Relaxed point defects in Hf2MnCo3 (R-3m)

Each is one defect in a periodic cell, named by the atoms that it adds and removes. Nearby atoms may have rearranged, and its site needn't be the most stable one. Unless it was free, the lattice is the bulk crystal's, which may come from another functional.

One interstitial H atom (Co18HHf12Mn6, net moment 32.7 μB), relaxed in r2SCAN with the lattice free:
37
Lattice="-7.4351 -4.2947 -0.0011 -9.9123 -5.7262 7.9611 -14.8725 0.0039 -0.0025" pbc="T T T"
Hf -17.34 -1.423 0.445
Hf -12.38 -1.424 0.472
Hf -7.426 -1.436 0.464
Co -11.141 -3.568 1.948
Co -21.056 -3.577 1.976
Co -18.579 -3.575 1.969
Co -16.093 -3.581 1.963
Co -13.619 -3.578 1.972
Co -8.664 -3.581 1.972
Co -14.857 -1.429 1.969
Co -9.901 -1.429 1.969
Co -4.946 -1.431 1.967
Hf -24.757 -5.784 3.421
Hf -19.813 -5.726 3.476
Hf -14.875 -5.734 3.464
Mn -17.327 -7.108 3.952
Mn -19.817 -2.862 3.963
Mn -14.863 -2.865 3.959
Hf -22.283 -4.299 4.446
Hf -12.432 -4.305 4.435
Hf -17.335 -4.295 4.454
H -10.463 -4.297 4.536
Co -13.618 -6.437 5.948
Co -17.304 -8.579 6.028
Co -26.008 -6.457 5.97
Co -23.53 -6.449 5.956
Co -21.056 -6.439 5.95
Co -18.577 -6.41 5.964
Co -16.09 -6.423 5.951
Co -19.826 -4.291 5.95
Co -14.861 -4.291 5.95
Hf -19.821 -8.584 7.447
Hf -24.771 -8.589 7.458
Hf -14.864 -8.584 7.457
Mn -24.769 -5.726 7.945
Mn -19.818 -5.719 7.945
Mn -14.856 -5.72 7.942
